Relaxed structures from a DFT study of the Σ37 (43-70)[0001] symmetric tilt grain boundary in hcp Ru

They can include metastable forms and reference structures, such as a clean host or a free molecule. Learned potentials proposed many of the starting structures, and made any amorphous part.

One form of the boundary (Ru138), relaxed in r2SCAN:
138
Lattice="4.2623 0 0 0 16.4484 0 0 0 26.8153" pbc="T T T"
Ru 1.066 16.097 0.179
Ru 3.197 2.764 0.699
Ru 1.066 4.293 0.801
Ru 3.197 7.445 0.922
Ru 1.066 8.997 0.937
Ru 3.197 12.149 1.058
Ru 1.066 13.677 1.159
Ru 3.197 0.347 1.686
Ru 1.066 1.884 1.963
Ru 3.197 4.985 2.181
Ru 1.066 6.554 2.223
Ru 3.197 9.682 2.31
Ru 1.066 11.252 2.352
Ru 3.197 14.344 2.555
Ru 1.066 15.92 3.033
Ru 3.197 2.551 3.414
Ru 1.066 4.111 3.505
Ru 3.197 7.243 3.596
Ru 1.066 8.795 3.614
Ru 3.197 11.939 3.716
Ru 1.066 13.441 3.774
Ru 3.197 0.216 4.611
Ru 1.066 1.676 4.73
Ru 3.197 4.829 4.891
Ru 1.066 6.392 4.918
Ru 3.197 9.51 4.974
Ru 1.066 11.063 4.998
Ru 3.197 14.205 5.126
Ru 3.197 2.419 6.175
Ru 1.066 4 6.24
Ru 1.066 15.839 6.164
Ru 3.197 7.12 6.287
Ru 1.066 8.674 6.292
Ru 3.197 11.783 6.334
Ru 1.066 13.288 6.352
Ru 3.197 0.263 7.639
Ru 1.066 1.66 7.638
Ru 3.197 4.757 7.634
Ru 1.066 6.323 7.634
Ru 3.197 9.44 7.633
Ru 1.066 10.988 7.633
Ru 3.197 14.228 7.63
Ru 3.197 11.786 8.931
Ru 1.066 13.29 8.911
Ru 1.066 4.002 9.029
Ru 3.197 7.122 8.98
Ru 1.066 8.676 8.974
Ru 3.197 2.422 9.097
Ru 1.066 15.84 9.117
Ru 3.197 14.207 10.137
Ru 3.197 9.514 10.292
Ru 1.066 11.068 10.268
Ru 3.197 4.833 10.377
Ru 1.066 6.396 10.35
Ru 1.066 1.681 10.541
Ru 3.197 0.218 10.663
Ru 3.197 11.945 11.55
Ru 1.066 13.448 11.49
Ru 3.197 7.249 11.67
Ru 1.066 8.801 11.653
Ru 1.066 4.116 11.764
Ru 3.197 2.556 11.855
Ru 1.066 15.926 12.24
Ru 3.197 14.351 12.71
Ru 1.066 11.258 12.914
Ru 1.066 6.561 13.044
Ru 3.197 9.688 12.956
Ru 3.197 4.992 13.086
Ru 1.066 1.89 13.305
Ru 3.197 0.351 13.587
Ru 1.066 13.684 14.107
Ru 3.197 12.155 14.209
Ru 3.197 7.452 14.345
Ru 1.066 9.003 14.329
Ru 1.066 4.299 14.466
Ru 3.197 2.772 14.566
Ru 1.066 16.102 15.094
Ru 3.197 14.564 15.371
Ru 3.197 9.894 15.631
Ru 1.066 11.463 15.589
Ru 1.066 6.766 15.718
Ru 3.197 5.196 15.76
Ru 1.066 2.104 15.962
Ru 3.197 0.528 16.44
Ru 1.066 13.897 16.821
Ru 3.197 12.338 16.912
Ru 3.197 7.653 17.022
Ru 1.066 9.205 17.004
Ru 1.066 4.509 17.123
Ru 3.197 3.007 17.182
Ru 1.066 16.233 18.019
Ru 3.197 14.773 18.138
Ru 3.197 10.057 18.325
Ru 1.066 11.619 18.299
Ru 3.197 5.385 18.405
Ru 1.066 6.938 18.382
Ru 1.066 2.243 18.534
Ru 3.197 0.609 19.572
Ru 3.197 12.449 19.648
Ru 1.066 14.03 19.583
Ru 1.066 4.665 19.741
Ru 3.197 7.774 19.7
Ru 1.066 9.329 19.695
Ru 3.197 3.16 19.76
Ru 1.066 2.22 21.038
Ru 3.197 5.461 21.04
Ru 1.066 7.008 21.041
Ru 3.197 10.126 21.042
Ru 1.066 11.692 21.042
Ru 3.197 14.788 21.045
Ru 1.066 16.185 21.047
Ru 3.197 3.158 22.319
Ru 1.066 4.662 22.338
Ru 3.197 7.772 22.382
Ru 1.066 9.327 22.387
Ru 3.197 12.446 22.437
Ru 3.197 0.608 22.524
Ru 1.066 14.027 22.505
Ru 1.066 2.242 23.544
Ru 3.197 5.381 23.676
Ru 1.066 6.934 23.699
Ru 3.197 10.053 23.758
Ru 1.066 11.615 23.785
Ru 3.197 14.768 23.949
Ru 1.066 16.231 24.071
Ru 3.197 3 24.898
Ru 1.066 4.503 24.958
Ru 3.197 7.648 25.06
Ru 1.066 9.2 25.078
Ru 3.197 12.333 25.171
Ru 1.066 13.892 25.263
Ru 3.197 0.522 25.648
Ru 1.066 2.097 26.117
Ru 3.197 5.19 26.322
Ru 1.066 6.76 26.364
Ru 3.197 9.888 26.452
Ru 1.066 11.457 26.493
Ru 3.197 14.558 26.712

One form of the boundary (Ru142), relaxed in r2SCAN:
142
Lattice="4.2623 0 0 0 16.4484 0 0 0 27.5634" pbc="T T T"
Ru 1.066 11.138 0.188
Ru 3.197 12.693 0.283
Ru 3.197 0.879 0.419
Ru 1.066 15.77 0.398
Ru 1.066 3.966 0.55
Ru 3.197 5.51 0.662
Ru 1.066 8.702 1.211
Ru 3.197 10.243 1.478
Ru 1.066 13.36 1.688
Ru 3.197 14.905 1.738
Ru 1.066 1.544 1.824
Ru 3.197 3.088 1.874
Ru 1.066 6.205 2.085
Ru 3.197 7.747 2.351
Ru 1.066 10.938 2.9
Ru 3.197 12.482 3.013
Ru 1.066 15.57 3.143
Ru 3.197 0.679 3.164
Ru 1.066 3.756 3.28
Ru 3.197 5.31 3.374
Ru 1.066 8.432 3.722
Ru 3.197 10.044 4.238
Ru 1.066 13.147 4.443
Ru 3.197 14.709 4.497
Ru 1.066 1.348 4.566
Ru 3.197 2.889 4.602
Ru 1.066 5.995 4.754
Ru 3.197 7.496 4.876
Ru 1.066 10.81 5.722
Ru 3.197 12.287 5.786
Ru 3.197 0.512 5.914
Ru 1.066 15.406 5.902
Ru 1.066 3.59 5.986
Ru 3.197 5.136 6.035
Ru 1.066 8.281 6.212
Ru 3.197 9.943 7.171
Ru 1.066 13.01 7.228
Ru 1.066 1.221 7.303
Ru 3.197 2.764 7.316
Ru 3.197 14.586 7.274
Ru 1.066 5.854 7.375
Ru 3.197 7.367 7.412
Ru 3.197 0.443 8.672
Ru 1.066 3.517 8.672
Ru 3.197 5.061 8.672
Ru 1.066 8.337 8.672
Ru 1.066 10.824 8.672
Ru 3.197 12.228 8.672
Ru 1.066 15.338 8.672
Ru 3.197 7.367 9.933
Ru 1.066 1.221 10.041
Ru 3.197 2.764 10.028
Ru 1.066 5.854 9.969
Ru 1.066 13.01 10.117
Ru 3.197 14.586 10.07
Ru 3.197 9.943 10.173
Ru 1.066 8.281 11.132
Ru 3.197 5.136 11.309
Ru 3.197 0.512 11.43
Ru 1.066 3.59 11.358
Ru 1.066 15.406 11.443
Ru 1.066 10.81 11.622
Ru 3.197 12.287 11.558
Ru 3.197 7.496 12.468
Ru 1.066 5.995 12.59
Ru 3.197 2.889 12.742
Ru 1.066 1.348 12.779
Ru 3.197 14.709 12.847
Ru 1.066 13.147 12.901
Ru 3.197 10.044 13.106
Ru 1.066 8.432 13.622
Ru 3.197 5.31 13.97
Ru 1.066 3.756 14.064
Ru 3.197 0.679 14.18
Ru 1.066 15.57 14.201
Ru 3.197 12.482 14.331
Ru 1.066 10.938 14.444
Ru 3.197 7.747 14.993
Ru 1.066 6.205 15.26
Ru 1.066 1.544 15.52
Ru 3.197 3.088 15.47
Ru 3.197 14.905 15.606
Ru 1.066 13.36 15.656
Ru 3.197 10.243 15.866
Ru 1.066 8.702 16.133
Ru 3.197 5.51 16.682
Ru 1.066 3.966 16.794
Ru 3.197 0.879 16.925
Ru 1.066 15.77 16.946
Ru 3.197 12.693 17.062
Ru 1.066 11.138 17.156
Ru 3.197 8.017 17.504
Ru 1.066 6.404 18.02
Ru 3.197 3.301 18.225
Ru 1.066 1.74 18.279
Ru 3.197 15.101 18.347
Ru 1.066 13.559 18.384
Ru 3.197 10.453 18.535
Ru 1.066 8.953 18.658
Ru 3.197 5.638 19.503
Ru 1.066 4.162 19.568
Ru 3.197 1.042 19.683
Ru 1.066 15.937 19.696
Ru 1.066 11.313 19.817
Ru 3.197 12.859 19.768
Ru 3.197 8.168 19.994
Ru 3.197 3.438 21.009
Ru 1.066 6.506 20.952
Ru 1.066 1.862 21.056
Ru 1.066 13.685 21.098
Ru 3.197 15.228 21.085
Ru 1.066 9.081 21.193
Ru 3.197 10.595 21.157
Ru 3.197 1.11 22.454
Ru 1.066 4.22 22.454
Ru 3.197 5.624 22.454
Ru 3.197 8.111 22.454
Ru 1.066 11.387 22.454
Ru 3.197 12.932 22.454
Ru 1.066 16.005 22.454
Ru 1.066 9.081 23.714
Ru 3.197 10.595 23.75
Ru 1.066 13.685 23.81
Ru 3.197 15.228 23.823
Ru 1.066 1.862 23.852
Ru 3.197 3.438 23.898
Ru 1.066 6.506 23.955
Ru 3.197 8.168 24.914
Ru 1.066 11.313 25.091
Ru 3.197 12.859 25.14
Ru 3.197 1.042 25.224
Ru 1.066 15.937 25.212
Ru 1.066 4.162 25.34
Ru 3.197 5.638 25.404
Ru 1.066 8.953 26.25
Ru 3.197 10.453 26.372
Ru 1.066 13.559 26.524
Ru 1.066 1.74 26.629
Ru 3.197 15.101 26.56
Ru 3.197 3.301 26.682
Ru 1.066 6.404 26.888
Ru 3.197 8.017 27.404

One form of the boundary (Ru150), relaxed in r2SCAN:
150
Lattice="4.2623 0 0 0 16.4484 0 0 0 29.2446" pbc="T T T"
Ru 1.066 15.639 0.246
Ru 3.197 0.721 0.418
Ru 1.066 3.791 0.75
Ru 3.197 5.348 0.838
Ru 1.066 8.494 0.981
Ru 3.197 10.071 1.03
Ru 1.066 13.22 1.252
Ru 3.197 14.788 1.578
Ru 1.066 1.379 1.876
Ru 3.197 2.919 2.044
Ru 1.066 6.025 2.225
Ru 3.197 7.587 2.263
Ru 1.066 10.768 2.392
Ru 3.197 12.306 2.47
Ru 1.066 15.46 3.051
Ru 3.197 0.534 3.224
Ru 1.066 3.581 3.483
Ru 3.197 5.147 3.535
Ru 1.066 8.289 3.629
Ru 3.197 9.862 3.667
Ru 1.066 12.966 3.825
Ru 3.197 14.55 4.3
Ru 1.066 1.175 4.732
Ru 3.197 2.726 4.849
Ru 1.066 5.843 4.917
Ru 3.197 7.408 4.931
Ru 1.066 10.56 5.011
Ru 3.197 12.08 5.047
Ru 1.066 15.304 5.98
Ru 3.197 0.273 6.126
Ru 1.066 3.44 6.252
Ru 3.197 5.02 6.263
Ru 1.066 8.148 6.278
Ru 3.197 9.699 6.285
Ru 1.066 12.969 6.354
Ru 3.197 2.635 7.623
Ru 1.066 5.808 7.617
Ru 3.197 7.371 7.611
Ru 1.066 10.467 7.585
Ru 3.197 12.003 7.57
Ru 1.066 1.004 7.66
Ru 3.197 14.541 7.98
Ru 1.066 12.907 8.791
Ru 1.066 8.2 8.932
Ru 3.197 9.763 8.91
Ru 1.066 3.484 9.001
Ru 3.197 5.062 8.979
Ru 3.197 0.42 9.269
Ru 1.066 15.382 9.423
Ru 3.197 12.168 10.133
Ru 1.066 10.653 10.18
Ru 1.066 5.913 10.31
Ru 3.197 7.476 10.288
Ru 3.197 2.823 10.446
Ru 1.066 1.285 10.599
Ru 3.197 14.667 10.894
Ru 1.066 13.097 11.332
Ru 3.197 9.955 11.534
Ru 1.066 8.375 11.58
Ru 3.197 5.24 11.703
Ru 1.066 3.682 11.779
Ru 3.197 0.623 12.049
Ru 1.066 15.542 12.217
Ru 3.197 12.426 12.716
Ru 1.066 10.876 12.803
Ru 1.066 6.132 12.999
Ru 3.197 7.697 12.953
Ru 3.197 3.015 13.192
Ru 1.066 1.47 13.388
Ru 3.197 14.874 13.708
Ru 1.066 13.318 13.963
Ru 1.066 8.616 14.227
Ru 3.197 10.189 14.175
Ru 3.197 5.453 14.379
Ru 1.066 3.894 14.468
Ru 3.197 0.81 14.868
Ru 1.066 15.727 15.04
Ru 3.197 12.658 15.372
Ru 1.066 11.101 15.461
Ru 3.197 7.955 15.603
Ru 1.066 6.377 15.652
Ru 3.197 3.228 15.874
Ru 1.066 1.66 16.201
Ru 3.197 15.07 16.498
Ru 1.066 13.529 16.667
Ru 3.197 10.424 16.848
Ru 1.066 8.861 16.886
Ru 3.197 5.68 17.014
Ru 1.066 4.143 17.092
Ru 3.197 0.988 17.673
Ru 1.066 15.914 17.846
Ru 3.197 12.867 18.105
Ru 1.066 11.302 18.157
Ru 1.066 6.586 18.289
Ru 3.197 8.159 18.251
Ru 3.197 3.483 18.447
Ru 1.066 1.898 18.922
Ru 3.197 15.273 19.354
Ru 3.197 10.605 19.539
Ru 1.066 13.723 19.472
Ru 3.197 5.889 19.633
Ru 1.066 9.041 19.554
Ru 1.066 4.369 19.67
Ru 3.197 1.145 20.603
Ru 1.066 16.175 20.749
Ru 1.066 6.749 20.907
Ru 3.197 8.3 20.9
Ru 1.066 11.429 20.886
Ru 3.197 13.009 20.874
Ru 3.197 3.48 20.976
Ru 1.066 4.445 22.192
Ru 3.197 5.982 22.208
Ru 1.066 9.078 22.234
Ru 3.197 10.641 22.239
Ru 1.066 13.814 22.246
Ru 3.197 15.444 22.282
Ru 1.066 1.907 22.602
Ru 3.197 3.541 23.413
Ru 1.066 6.685 23.532
Ru 3.197 8.249 23.554
Ru 1.066 11.386 23.601
Ru 3.197 12.965 23.623
Ru 1.066 16.029 23.892
Ru 3.197 1.067 24.045
Ru 1.066 4.281 24.755
Ru 3.197 5.796 24.803
Ru 1.066 8.972 24.91
Ru 3.197 10.535 24.932
Ru 1.066 13.625 25.069
Ru 3.197 15.163 25.222
Ru 1.066 1.781 25.517
Ru 3.197 3.351 25.954
Ru 1.066 6.493 26.156
Ru 3.197 8.073 26.203
Ru 1.066 11.208 26.325
Ru 3.197 12.766 26.401
Ru 1.066 15.825 26.671
Ru 3.197 0.907 26.839
Ru 1.066 4.023 27.339
Ru 3.197 5.572 27.426
Ru 1.066 8.752 27.575
Ru 3.197 10.316 27.622
Ru 1.066 13.433 27.814
Ru 3.197 14.979 28.01
Ru 1.066 1.574 28.33
Ru 3.197 3.13 28.585
Ru 1.066 6.26 28.797
Ru 3.197 7.832 28.849
Ru 1.066 10.996 29.001
Ru 3.197 12.555 29.09

The cleaved cell (Ru138, net moment 3.3 μB), relaxed in r2SCAN:
138
Lattice="4.2623 0 0 0 16.4484 0 0 0 39.8153" pbc="T T F"
Ru 3.198 6.196 6.883
Ru 1.066 7.786 6.963
Ru 3.198 10.839 7.227
Ru 1.066 12.412 7.351
Ru 3.198 15.499 7.597
Ru 1.066 0.626 7.73
Ru 3.198 3.799 7.964
Ru 1.066 5.313 8.059
Ru 3.198 8.437 8.301
Ru 1.066 9.965 8.441
Ru 3.198 13.094 8.684
Ru 1.066 14.62 8.805
Ru 3.198 1.321 9.044
Ru 1.066 2.838 9.178
Ru 3.198 5.956 9.442
Ru 1.066 7.508 9.555
Ru 3.198 10.644 9.827
Ru 1.066 12.19 9.952
Ru 3.198 15.312 10.197
Ru 1.066 0.41 10.325
Ru 3.198 3.526 10.585
Ru 1.066 5.073 10.735
Ru 3.198 8.196 10.992
Ru 1.066 9.745 11.126
Ru 3.198 12.869 11.375
Ru 1.066 14.417 11.504
Ru 3.198 1.087 11.747
Ru 1.066 2.638 11.874
Ru 3.198 5.753 12.153
Ru 1.066 7.306 12.278
Ru 3.198 10.417 12.531
Ru 1.066 11.975 12.659
Ru 3.198 15.084 12.91
Ru 1.066 0.193 13.037
Ru 3.198 3.301 13.288
Ru 1.066 4.859 13.423
Ru 3.198 7.972 13.679
Ru 1.066 9.528 13.813
Ru 3.198 12.641 14.062
Ru 1.066 14.196 14.192
Ru 3.198 0.86 14.441
Ru 1.066 2.415 14.577
Ru 3.198 5.523 14.837
Ru 1.066 7.082 14.97
Ru 3.198 10.195 15.224
Ru 1.066 11.753 15.355
Ru 3.198 14.863 15.607
Ru 1.066 16.422 15.736
Ru 3.198 3.081 15.992
Ru 1.066 4.635 16.124
Ru 3.198 7.75 16.381
Ru 1.066 9.303 16.511
Ru 3.198 12.422 16.765
Ru 1.066 13.974 16.896
Ru 3.198 0.638 17.146
Ru 1.066 2.19 17.277
Ru 3.198 5.306 17.528
Ru 1.066 6.859 17.662
Ru 3.198 9.974 17.912
Ru 1.066 11.527 18.046
Ru 3.198 14.642 18.297
Ru 1.066 16.195 18.431
Ru 3.198 2.86 18.682
Ru 1.066 4.416 18.817
Ru 3.198 7.527 19.071
Ru 1.066 9.084 19.202
Ru 3.198 12.196 19.455
Ru 1.066 13.753 19.586
Ru 3.198 0.414 19.842
Ru 1.066 1.972 19.973
Ru 3.198 5.082 20.23
Ru 1.066 6.639 20.361
Ru 3.198 9.751 20.613
Ru 1.066 11.308 20.745
Ru 3.198 14.419 20.998
Ru 1.066 15.975 21.133
Ru 3.198 2.639 21.385
Ru 1.066 4.193 21.519
Ru 3.198 7.307 21.769
Ru 1.066 8.861 21.903
Ru 3.198 11.976 22.153
Ru 1.066 13.529 22.288
Ru 3.198 0.196 22.538
Ru 1.066 1.748 22.669
Ru 3.198 4.861 22.919
Ru 1.066 6.413 23.05
Ru 3.198 9.532 23.304
Ru 1.066 11.085 23.435
Ru 3.198 14.2 23.691
Ru 1.066 15.753 23.823
Ru 3.198 2.413 24.079
Ru 1.066 3.971 24.208
Ru 3.198 7.082 24.46
Ru 1.066 8.639 24.591
Ru 3.198 11.753 24.845
Ru 1.066 13.311 24.978
Ru 3.198 16.419 25.239
Ru 1.066 1.527 25.375
Ru 3.198 4.638 25.623
Ru 1.066 6.194 25.753
Ru 3.198 9.307 26.003
Ru 1.066 10.863 26.136
Ru 3.198 13.976 26.392
Ru 1.066 15.533 26.527
Ru 3.198 2.193 26.779
Ru 1.066 3.751 26.905
Ru 3.198 6.86 27.157
Ru 1.066 8.418 27.285
Ru 3.198 11.528 27.537
Ru 1.066 13.082 27.663
Ru 3.198 16.197 27.941
Ru 1.066 1.3 28.068
Ru 3.198 4.417 28.311
Ru 1.066 5.966 28.441
Ru 3.198 9.09 28.689
Ru 1.066 10.638 28.823
Ru 3.198 13.761 29.081
Ru 1.066 15.309 29.23
Ru 3.198 1.976 29.491
Ru 1.066 3.523 29.618
Ru 3.198 6.645 29.863
Ru 1.066 8.191 29.989
Ru 3.198 11.327 30.26
Ru 1.066 12.879 30.374
Ru 3.198 15.997 30.637
Ru 1.066 1.066 30.771
Ru 3.198 4.215 31.01
Ru 1.066 5.741 31.131
Ru 3.198 8.87 31.374
Ru 1.066 10.398 31.515
Ru 3.198 13.522 31.757
Ru 1.066 15.036 31.852
Ru 3.198 1.76 32.086
Ru 1.066 3.335 32.219
Ru 3.198 6.423 32.464
Ru 1.066 7.996 32.588
Ru 3.198 11.049 32.853
Ru 1.066 12.639 32.932

The cleaved cell (Ru138, net moment 4.1 μB), relaxed in r2SCAN:
138
Lattice="4.2623 0 0 0 16.4484 0 0 0 39.8153" pbc="T T F"
Ru 3.198 13.248 6.689
Ru 1.066 14.836 6.846
Ru 1.066 2.808 7.273
Ru 3.198 6.117 7.422
Ru 1.066 7.681 7.535
Ru 3.198 10.847 7.787
Ru 1.066 12.356 7.871
Ru 3.198 15.505 8.144
Ru 1.066 0.65 8.181
Ru 3.198 3.666 8.514
Ru 1.066 5.215 8.621
Ru 3.198 8.368 8.852
Ru 1.066 9.885 8.999
Ru 3.198 13.041 9.236
Ru 1.066 14.559 9.4
Ru 3.198 1.257 9.639
Ru 1.066 2.809 9.824
Ru 3.198 5.883 9.994
Ru 1.066 7.443 10.128
Ru 3.198 10.579 10.401
Ru 1.066 12.133 10.542
Ru 3.198 15.243 10.81
Ru 1.066 0.329 10.934
Ru 3.198 3.474 11.206
Ru 1.066 5.013 11.321
Ru 3.198 8.131 11.558
Ru 1.066 9.685 11.682
Ru 3.198 12.799 11.971
Ru 1.066 14.352 12.1
Ru 3.198 1.019 12.319
Ru 1.066 2.574 12.487
Ru 3.198 5.69 12.727
Ru 1.066 7.243 12.852
Ru 3.198 10.349 13.096
Ru 1.066 11.903 13.239
Ru 3.198 15.018 13.497
Ru 1.066 0.133 13.614
Ru 3.198 3.24 13.887
Ru 1.066 4.8 14.005
Ru 3.198 7.909 14.254
Ru 1.066 9.464 14.388
Ru 3.198 12.572 14.651
Ru 1.066 14.131 14.788
Ru 3.198 0.795 15.033
Ru 1.066 2.35 15.176
Ru 3.198 5.462 15.422
Ru 1.066 7.021 15.549
Ru 3.198 10.129 15.805
Ru 1.066 11.683 15.935
Ru 3.198 14.8 16.194
Ru 1.066 16.354 16.322
Ru 3.198 3.021 16.582
Ru 1.066 4.572 16.712
Ru 3.198 7.685 16.961
Ru 1.066 9.239 17.093
Ru 3.198 12.353 17.34
Ru 1.066 13.906 17.475
Ru 3.198 0.572 17.731
Ru 1.066 2.126 17.861
Ru 3.198 5.242 18.111
Ru 1.066 6.795 18.245
Ru 3.198 9.912 18.496
Ru 1.066 11.466 18.631
Ru 3.198 14.574 18.884
Ru 1.066 16.13 19.02
Ru 3.198 2.795 19.27
Ru 1.066 4.354 19.402
Ru 3.198 7.462 19.653
Ru 1.066 9.02 19.782
Ru 3.198 12.128 20.046
Ru 1.066 13.686 20.178
Ru 3.198 0.351 20.425
Ru 1.066 1.906 20.562
Ru 3.198 5.018 20.814
Ru 1.066 6.574 20.944
Ru 3.198 9.684 21.196
Ru 1.066 11.238 21.331
Ru 3.198 14.357 21.584
Ru 1.066 15.911 21.715
Ru 3.198 2.574 21.97
Ru 1.066 4.128 22.103
Ru 3.198 7.242 22.354
Ru 1.066 8.797 22.489
Ru 3.198 11.911 22.733
Ru 1.066 13.463 22.864
Ru 3.198 0.127 23.124
Ru 1.066 1.68 23.251
Ru 3.198 4.798 23.506
Ru 1.066 6.351 23.635
Ru 3.198 9.468 23.892
Ru 1.066 11.022 24.023
Ru 3.198 14.131 24.272
Ru 1.066 15.686 24.412
Ru 3.198 2.348 24.658
Ru 1.066 3.907 24.793
Ru 3.198 7.018 25.046
Ru 1.066 8.578 25.177
Ru 3.198 11.684 25.44
Ru 1.066 13.242 25.563
Ru 3.198 16.349 25.833
Ru 1.066 1.463 25.951
Ru 3.198 4.577 26.204
Ru 1.066 6.131 26.343
Ru 3.198 9.241 26.588
Ru 1.066 10.794 26.724
Ru 3.198 13.91 26.963
Ru 1.066 15.464 27.129
Ru 3.198 2.131 27.349
Ru 1.066 3.687 27.483
Ru 3.198 6.796 27.743
Ru 1.066 8.351 27.863
Ru 3.198 11.47 28.141
Ru 1.066 13.009 28.25
Ru 3.198 16.146 28.511
Ru 1.066 1.235 28.64
Ru 3.198 4.347 28.898
Ru 1.066 5.903 29.023
Ru 3.198 9.045 29.286
Ru 1.066 10.6 29.447
Ru 3.198 13.678 29.627
Ru 1.066 15.226 29.822
Ru 3.198 1.905 30.038
Ru 1.066 3.427 30.21
Ru 3.198 6.598 30.454
Ru 1.066 8.148 30.573
Ru 3.198 11.268 30.835
Ru 1.066 12.808 30.945
Ru 1.066 0.991 31.31
Ru 3.198 15.854 31.279
Ru 3.198 4.137 31.579
Ru 1.066 5.669 31.708
Ru 3.198 8.797 31.96
Ru 1.066 10.298 32.054
Ru 3.198 13.685 32.173
Ru 3.198 1.685 32.602
Ru 1.066 3.263 32.797
Ru 3.198 6.317 33.046
Ru 1.066 7.911 33.127

The cleaved cell (Ru138, net moment 2.9 μB), relaxed in r2SCAN under constraints:
138
Lattice="4.2623 0 0 0 16.4484 0 0 0 39.8153" pbc="T T F"
Ru 3.196 14.215 6.892
Ru 1.065 11.068 7.026
Ru 3.196 9.517 7.089
Ru 1.065 6.434 7.234
Ru 3.196 4.858 7.311
Ru 1.065 1.507 7.614
Ru 3.196 16.352 7.85
Ru 1.065 13.448 8.153
Ru 3.196 11.909 8.271
Ru 1.065 8.821 8.406
Ru 3.196 7.29 8.467
Ru 1.065 4.067 8.586
Ru 3.196 2.556 8.724
Ru 1.065 15.834 9.237
Ru 3.196 14.31 9.454
Ru 1.065 11.261 9.632
Ru 3.196 9.707 9.708
Ru 1.065 6.568 9.824
Ru 3.196 4.995 9.878
Ru 1.065 1.866 10.15
Ru 3.196 0.318 10.504
Ru 1.065 13.651 10.873
Ru 3.196 12.116 10.984
Ru 1.065 9 11.136
Ru 3.196 7.448 11.152
Ru 1.065 4.296 11.272
Ru 3.196 2.768 11.374
Ru 1.065 16.1 11.897
Ru 3.196 14.561 12.177
Ru 3.196 9.891 12.437
Ru 1.065 11.46 12.396
Ru 1.065 6.763 12.525
Ru 3.196 5.193 12.567
Ru 1.065 2.101 12.77
Ru 3.196 0.525 13.244
Ru 1.065 13.895 13.627
Ru 3.196 12.335 13.718
Ru 3.196 7.65 13.829
Ru 1.065 9.202 13.811
Ru 1.065 4.506 13.931
Ru 3.196 3.004 13.99
Ru 1.065 16.232 14.822
Ru 3.196 14.77 14.942
Ru 3.196 10.055 15.131
Ru 1.065 11.617 15.104
Ru 3.196 5.383 15.213
Ru 1.065 6.936 15.189
Ru 1.065 2.242 15.343
Ru 3.196 0.609 16.371
Ru 1.065 14.028 16.387
Ru 1.065 4.664 16.549
Ru 3.196 7.773 16.507
Ru 1.065 9.328 16.502
Ru 3.196 12.447 16.453
Ru 3.196 3.159 16.568
Ru 1.065 2.22 17.848
Ru 3.196 5.461 17.848
Ru 1.065 7.008 17.848
Ru 3.196 10.126 17.848
Ru 1.065 11.692 17.848
Ru 3.196 14.788 17.848
Ru 1.065 16.185 17.848
Ru 3.196 3.159 19.127
Ru 1.065 4.664 19.146
Ru 3.196 7.773 19.189
Ru 1.065 9.328 19.194
Ru 3.196 12.447 19.242
Ru 3.196 0.609 19.324
Ru 1.065 14.028 19.309
Ru 1.065 2.242 20.353
Ru 3.196 5.383 20.483
Ru 1.065 6.936 20.507
Ru 3.196 10.055 20.564
Ru 1.065 11.617 20.591
Ru 3.196 14.77 20.753
Ru 1.065 16.232 20.874
Ru 3.196 3.004 21.706
Ru 1.065 4.506 21.765
Ru 3.196 7.65 21.867
Ru 1.065 9.202 21.885
Ru 3.196 12.335 21.977
Ru 1.065 13.895 22.069
Ru 3.196 0.525 22.452
Ru 1.065 2.101 22.925
Ru 3.196 5.193 23.129
Ru 1.065 6.763 23.171
Ru 3.196 9.891 23.258
Ru 1.065 11.46 23.3
Ru 3.196 14.561 23.519
Ru 1.065 16.1 23.798
Ru 3.196 2.768 24.322
Ru 1.065 4.296 24.423
Ru 3.196 7.448 24.544
Ru 1.065 9 24.559
Ru 3.196 12.114 24.75
Ru 1.065 13.664 24.88
Ru 3.196 0.288 25.213
Ru 1.065 1.846 25.519
Ru 3.196 5.005 25.774
Ru 1.065 6.571 25.849
Ru 3.196 9.683 25.988
Ru 1.065 11.235 26.073
Ru 3.196 14.314 26.332
Ru 1.065 15.86 26.508
Ru 3.196 2.532 26.916
Ru 1.065 4.099 27.043
Ru 3.196 7.235 27.236
Ru 1.065 8.796 27.296
Ru 3.196 11.885 27.486
Ru 1.065 13.431 27.612
Ru 3.196 0.079 27.95
Ru 1.065 1.632 28.166
Ru 3.196 4.775 28.427
Ru 1.065 6.33 28.523
Ru 3.196 9.461 28.696
Ru 1.065 11.009 28.792
Ru 3.196 14.102 29.051
Ru 1.065 15.645 29.232
Ru 3.196 2.323 29.585
Ru 1.065 3.873 29.724
Ru 3.196 7.008 29.931
Ru 1.065 8.561 30.011
Ru 3.196 11.684 30.238
Ru 1.065 13.229 30.353
Ru 3.196 16.327 30.654
Ru 1.065 1.397 30.841
Ru 3.196 4.574 31.115
Ru 1.065 6.11 31.214
Ru 3.196 9.248 31.383
Ru 1.065 10.771 31.498
Ru 3.196 13.865 31.742
Ru 1.065 15.368 31.857
Ru 3.196 2.081 32.163
Ru 1.065 3.671 32.307
Ru 3.196 6.825 32.527
Ru 1.065 8.4 32.618
Ru 3.196 11.409 32.844
Ru 1.065 12.99 32.923
